Relaxed structures: R-3m TlErS2(0001) on I41/amd TiO2(101)

6 cells of TlErS2(0001) on 4 of TiO2(101), with [11-20] along [010]; the film is strained by −0.1% and −4.1% in the plane and +1.8% along its normal. The learned potential PET-MAD placed the film on the substrate, for up to three pairs of terminations. DFT then relaxed up to 6 Å on each side of the interface, with the rest of the substrate held and the rest of the film rigid, and the same atoms of each slab alone.

The interface (18 Er, 96 O, 36 S, 48 Ti and 18 Tl atoms), relaxed in r2SCAN+rVV10:
216
Lattice="3.7853 0 0 0 20.4832 0 0 0 57.6" pbc="T T F"
O 3.781 0.949 6.731
O 1.888 6.07 6.731
O 3.781 11.191 6.731
O 1.888 16.312 6.731
O 1.89 3.062 7.364
O 3.783 8.183 7.364
O 1.89 13.304 7.364
O 3.783 18.425 7.364
Ti 3.782 2.561 7.585
Ti 1.889 7.681 7.585
Ti 3.782 12.802 7.585
Ti 1.889 17.923 7.585
O 3.782 4.516 8.135
O 1.89 9.637 8.135
O 3.782 14.757 8.135
O 1.89 19.878 8.135
Ti 1.884 4.893 8.153
Ti 3.777 10.013 8.153
Ti 1.884 15.134 8.153
Ti 3.777 20.255 8.153
O 3.784 1.625 9.094
O 1.891 6.746 9.094
O 3.784 11.867 9.094
O 1.891 16.988 9.094
O 1.891 4.502 10.192
O 3.784 9.622 10.192
O 1.891 14.743 10.192
O 3.784 19.864 10.192
Ti 0.004 1.138 10.989
Ti 1.897 6.258 10.989
Ti 0.004 11.379 10.989
Ti 1.897 16.5 10.989
O 1.893 1.54 11.115
O 0 6.661 11.115
O 1.893 11.782 11.115
O 0 16.902 11.115
O 0 3.019 11.671
O 1.893 8.14 11.671
O 0 13.26 11.671
O 1.893 18.381 11.671
Ti 1.893 3.386 11.817
Ti 0 8.506 11.817
Ti 1.893 13.627 11.817
Ti 0 18.748 11.817
O 0 0.109 12.55
O 1.893 5.229 12.55
O 0 10.35 12.55
O 1.893 15.471 12.55
O 1.893 3.053 13.721
O 0 8.174 13.721
O 1.893 13.295 13.721
O 0 18.415 13.721
Ti 1.893 4.897 14.454
Ti 0 10.018 14.454
Ti 1.893 15.138 14.454
Ti 0 20.259 14.454
O 1.893 0.143 14.6
O 0 5.264 14.6
O 1.893 10.385 14.6
O 0 15.505 14.6
O 0 1.62 15.188
O 1.893 6.74 15.188
O 0 11.861 15.188
O 1.893 16.982 15.188
Ti 1.893 1.986 15.334
Ti 0 7.107 15.334
Ti 1.893 12.228 15.334
Ti 0 17.349 15.334
O 1.893 3.83 16.067
O 0 8.951 16.067
O 1.893 14.072 16.067
O 0 19.193 16.067
O 1.893 1.654 17.238
O 0 6.775 17.238
O 1.893 11.896 17.238
O 0 17.016 17.238
Ti 1.893 3.498 17.972
Ti 0 8.619 17.972
Ti 1.893 13.739 17.972
Ti 0 18.86 17.972
O 0 3.865 18.118
O 1.893 8.985 18.118
O 0 14.106 18.118
O 1.893 19.227 18.118
O 0 0.221 18.705
O 1.893 5.341 18.705
O 0 10.462 18.705
O 1.893 15.583 18.705
Ti 1.893 0.588 18.851
Ti 0 5.708 18.851
Ti 1.893 10.829 18.851
Ti 0 15.95 18.851
O 1.893 2.431 19.584
O 0 7.552 19.584
O 1.893 12.673 19.584
O 0 17.794 19.584
O 1.893 0.255 20.756
O 0 5.376 20.756
O 1.893 10.497 20.756
O 0 15.617 20.756
Ti 1.893 2.099 21.489
Ti 0 7.219 21.489
Ti 1.893 12.34 21.489
Ti 0 17.461 21.489
O 0 2.452 21.619
O 1.893 7.574 21.618
O 0.001 12.688 21.624
O 1.893 17.809 21.623
O 1.893 3.939 22.188
O 0.001 9.056 22.204
O 1.893 14.174 22.207
O 0 19.297 22.201
Ti 0.001 4.341 22.303
Ti 1.895 9.46 22.316
Ti 0.002 14.585 22.326
Ti 1.893 19.705 22.324
O 1.893 0.976 23.116
O 0.001 6.102 23.121
O 1.894 11.214 23.122
O 0.001 16.332 23.122
O 0.001 3.86 24.192
O 1.894 8.97 24.227
O 0.001 14.085 24.235
O 1.894 19.209 24.224
Ti 1.894 0.569 25.14
Ti 0.003 5.73 25.134
Ti 1.895 10.85 25.116
Ti 0.001 15.951 25.133
O 0.001 0.954 25.183
O 1.894 6.099 25.195
O 0.002 11.213 25.169
O 1.894 16.319 25.177
Ti 0.001 2.912 25.682
Ti 1.894 8.063 25.757
Ti 0.002 13.176 25.776
Ti 1.894 18.278 25.762
O 1.894 2.422 25.874
O 0.002 7.548 25.944
O 1.894 12.654 25.947
O 0.002 17.776 25.916
O 0.003 4.518 26.559
O 1.895 9.679 26.594
O 0.002 14.79 26.601
O 1.894 19.896 26.585
Tl 0.01 11.185 28.693
Tl 1.905 17.123 28.822
Tl 1.905 3.491 28.864
S 0.013 15.898 30.636
S 0.014 9.116 30.659
S 1.905 12.416 30.707
S 1.906 19.254 30.742
S 0.013 2.228 30.765
S 1.906 5.598 30.757
Er 1.906 7.893 32.114
Er 1.906 1.029 32.22
Er 1.906 14.686 32.162
Er 0.013 18.133 32.241
Er 0.014 4.489 32.279
Er 0.013 11.266 32.279
S 0.014 6.787 33.703
S 0.013 13.576 33.687
S 1.906 16.906 33.722
S 1.906 3.278 33.782
S 1.906 10.113 33.761
S 0.014 20.369 33.755
Tl 0.014 2.111 35.991
Tl 1.907 5.524 35.991
Tl 0.014 8.938 35.991
Tl 1.907 12.352 35.991
Tl 0.014 15.766 35.991
Tl 1.907 19.18 35.991
S 1.903 0.987 38.283
S 0.011 4.401 38.283
S 1.903 7.815 38.283
S 0.011 11.229 38.283
S 1.903 14.643 38.283
S 0.011 18.056 38.283
Er 1.904 3.247 39.797
Er 0.011 6.66 39.797
Er 1.904 10.074 39.797
Er 0.011 13.488 39.797
Er 1.904 16.902 39.797
Er 0.011 20.316 39.797
S 0.011 2.091 41.314
S 1.903 5.505 41.314
S 0.011 8.918 41.314
S 1.903 12.332 41.314
S 0.011 15.746 41.314
S 1.903 19.16 41.314
Tl 1.907 0.973 43.595
Tl 0.014 4.386 43.595
Tl 1.907 7.8 43.595
Tl 0.014 11.214 43.595
Tl 1.907 14.628 43.595
Tl 0.014 18.042 43.595
S 1.901 3.238 45.853
S 0.009 6.581 45.869
S 1.901 10.065 45.853
S 0.009 13.409 45.869
S 1.901 16.893 45.853
S 0.009 20.237 45.869
Er 0.009 2.023 47.374
Er 0.009 8.851 47.374
Er 0.009 15.679 47.374
Er 1.902 5.471 47.451
Er 1.902 12.299 47.451
Er 1.902 19.126 47.451
S 1.902 0.903 48.93
S 1.902 7.731 48.93
S 1.902 14.559 48.93
S 0.009 4.258 48.989
S 0.009 11.086 48.989
S 0.009 17.914 48.989
Tl 1.901 3.026 50.862
Tl 1.901 9.854 50.862
Tl 1.901 16.682 50.862

The strained slab of R-3m TlErS2(0001) alone (18 Er, 36 S and 18 Tl atoms), relaxed in r2SCAN+rVV10:
72
Lattice="3.7853 0 0 0 20.4832 0 0 0 35.84" pbc="T T F"
Tl 1.908 3.46 6.932
Tl 1.908 10.288 6.932
Tl 1.908 17.116 6.932
S 0.016 2.224 8.793
S 1.908 5.589 8.845
S 0.016 9.052 8.793
S 1.908 12.417 8.845
S 0.016 15.88 8.793
S 1.908 19.244 8.845
Er 1.908 1.016 10.303
Er 1.908 7.844 10.303
Er 1.908 14.672 10.303
Er 0.016 4.46 10.355
Er 0.016 11.287 10.355
Er 0.016 18.115 10.355
S 0.016 6.729 11.835
S 0.016 13.557 11.835
S 0.016 20.385 11.835
S 1.908 3.259 11.851
S 1.908 10.086 11.851
S 1.908 16.914 11.851
Tl 0.017 2.097 14.12
Tl 1.909 5.511 14.12
Tl 0.017 8.924 14.12
Tl 1.909 12.338 14.12
Tl 0.017 15.752 14.12
Tl 1.909 19.166 14.12
S 1.906 0.973 16.412
S 0.013 4.387 16.412
S 1.906 7.801 16.412
S 0.013 11.215 16.412
S 1.906 14.629 16.412
S 0.013 18.043 16.412
Er 1.906 3.233 17.926
Er 0.014 6.647 17.926
Er 1.906 10.06 17.926
Er 0.014 13.474 17.926
Er 1.906 16.888 17.926
Er 0.014 20.302 17.926
S 0.013 2.077 19.443
S 1.906 5.491 19.443
S 0.013 8.905 19.443
S 1.906 12.319 19.443
S 0.013 15.732 19.443
S 1.906 19.146 19.443
Tl 1.909 0.959 21.724
Tl 0.017 4.373 21.724
Tl 1.909 7.786 21.724
Tl 0.017 11.2 21.724
Tl 1.909 14.614 21.724
Tl 0.017 18.028 21.724
S 1.904 3.224 23.982
S 0.011 6.567 23.998
S 1.904 10.051 23.982
S 0.011 13.395 23.998
S 1.904 16.879 23.982
S 0.011 20.223 23.998
Er 0.011 2.009 25.503
Er 0.011 8.837 25.503
Er 0.011 15.665 25.503
Er 1.904 5.457 25.58
Er 1.904 12.285 25.58
Er 1.904 19.113 25.58
S 1.904 0.889 27.059
S 0.011 4.245 27.117
S 1.904 7.717 27.059
S 0.011 11.072 27.117
S 1.904 14.545 27.059
S 0.011 17.9 27.117
Tl 1.904 3.012 28.991
Tl 1.904 9.84 28.991
Tl 1.904 16.668 28.991
